Relaxed surfaces of Sc2HfN (R-3m)

Miller indices refer to the conventional cell with roughly a = 3.2 Å, c = 47.2 Å. A slab's termination, or an adsorbate's site, needn't be the most stable one. Unless it was free, the lattice is the bulk crystal's, which may come from another functional.

A (0001) slab (2 Hf, 2 N and 4 Sc atoms, net moment 0.9 μB), relaxed in r2SCAN with the first 3 atoms held:
8
Lattice="3.2152 0 0 -1.6076 2.7845 0 0 0 28.1563" pbc="T T F"
Hf 0 0 12.873
N 0 1.856 14.113
Sc 1.608 0.928 15.435
Sc 0 0 7.511
Sc 1.608 0.928 10.214
N 0 0 16.748
Hf 0 1.856 18.005
Sc 1.608 0.928 20.609

A (1 0 -1 10) slab (10 Hf, 10 N and 20 Sc atoms), relaxed in r2SCAN:
40
Lattice="3.2152 0 0 0 18.3852 0 0 0 25.2321" pbc="T T F"
Sc 1.608 15.714 7.55
Hf 0 6.902 7.703
Sc 1.608 0.59 7.76
N 1.608 8.324 7.754
Sc 1.608 4.032 7.892
Sc 0 9.917 8.015
N 1.608 11.502 8.047
Hf 0 12.971 8.215
Sc 0 17.215 9.874
Sc 0 2.152 10.032
Hf 1.608 8.129 10.064
N 0 9.733 10.161
Sc 1.608 11.286 10.338
N 0 12.926 10.344
Sc 0 5.397 10.368
Hf 1.608 14.531 10.45
Sc 1.608 0.325 12.324
Hf 0 9.571 12.418
N 1.608 11.16 12.531
Sc 1.608 3.571 12.615
Sc 0 12.764 12.616
N 1.608 14.367 12.702
Hf 0 15.956 12.814
Sc 1.608 6.818 12.908
Hf 1.608 10.996 14.782
Sc 0 1.746 14.864
N 0 12.601 14.888
Sc 1.608 14.241 14.894
N 0 15.794 15.071
Sc 0 4.99 15.2
Hf 1.608 17.399 15.168
Sc 0 8.312 15.358
Hf 0 12.556 17.017
N 1.608 14.025 17.185
Sc 0 15.61 17.217
Sc 1.608 3.111 17.34
Hf 0 0.24 17.528
Sc 1.608 6.551 17.472
N 1.608 17.203 17.478
Sc 1.608 9.814 17.682

A (10-17) slab (16 Hf, 16 N and 32 Sc atoms), relaxed in r2SCAN:
64
Lattice="3.2152 0 0 0 34.2975 0 0 0 25.3076" pbc="T T F"
Sc 0 22.065 7.56
Sc 1.608 8.189 8.114
Sc 0 25.216 8.144
Hf 0 10.975 8.268
Hf 1.608 28.102 8.298
N 1.608 12.385 8.515
N 0 29.501 8.526
Sc 0 13.908 8.98
Sc 1.608 31.041 8.992
N 1.608 15.503 9.219
N 0 32.617 9.223
Sc 0 2.581 9.303
Sc 1.608 19.848 9.291
Hf 0 16.904 9.577
Hf 1.608 34.049 9.562
Sc 0 5.906 9.987
Sc 1.608 23.095 10.015
Sc 0 9.11 10.696
Hf 1.608 11.882 10.772
Sc 1.608 26.279 10.764
Hf 0 29.009 10.802
N 0 13.445 11.083
N 1.608 30.586 11.096
Sc 1.608 14.965 11.456
Sc 0 32.098 11.459
N 0 16.588 11.673
N 1.608 33.729 11.667
Sc 1.608 3.767 11.831
Sc 0 20.93 11.887
Hf 0 1.034 11.97
Hf 1.608 18.195 11.996
Sc 1.608 6.939 12.552
Sc 0 24.21 12.754
Hf 0 12.954 13.309
Hf 1.608 30.115 13.337
Sc 1.608 10.219 13.419
Sc 0 27.382 13.476
N 1.608 14.561 13.632
N 0 31.717 13.64
Sc 0 16.185 13.848
Sc 1.608 33.347 13.848
N 0 0.563 14.21
N 1.608 17.705 14.222
Hf 1.608 2.14 14.504
Sc 0 4.87 14.542
Hf 0 19.268 14.533
Sc 1.608 22.039 14.611
Sc 0 8.054 15.289
Sc 1.608 25.243 15.32
Hf 1.608 14.246 15.728
Hf 0 31.397 15.745
Sc 0 11.303 16.016
Sc 1.608 28.568 16.003
N 0 15.647 16.086
N 1.608 32.83 16.084
Sc 0 0.108 16.315
Sc 1.608 17.241 16.325
N 1.608 1.648 16.78
N 0 18.764 16.79
Hf 0 3.047 17.009
Hf 1.608 20.174 17.037
Sc 1.608 5.933 17.162
Sc 0 22.96 17.192
Sc 1.608 9.085 17.742

A (10-14) slab (8 Hf, 8 N and 16 Sc atoms), relaxed in r2SCAN:
32
Lattice="3.2152 0 0 0 16.2988 0 0 0 26.1775" pbc="T T F"
Sc 0 8.795 7.452
Hf 1.608 11.534 8.017
N 0 12.882 8.485
Sc 1.608 6.323 8.913
Sc 1.608 14.314 9.196
N 0 15.839 9.695
Sc 1.608 9.295 10.134
Hf 1.608 0.878 10.275
Sc 0 3.788 10.507
Hf 0 12.015 10.631
N 1.608 13.509 11.195
Sc 0 6.811 11.606
Sc 0 14.942 11.809
N 1.608 0.209 12.289
Hf 0 1.743 12.866
Sc 0 9.942 12.961
Sc 1.608 4.456 13.216
Hf 1.608 12.655 13.312
N 0 14.189 13.89
Sc 1.608 15.754 14.369
Sc 1.608 7.585 14.569
N 0 0.888 14.983
Hf 1.608 2.382 15.547
Sc 1.608 10.609 15.671
Hf 0 13.52 15.903
Sc 0 5.102 16.043
N 1.608 14.857 16.484
Sc 0 0.084 16.982
Sc 0 8.074 17.263
N 1.608 1.515 17.693
Hf 0 2.863 18.161
Sc 1.608 5.602 18.725
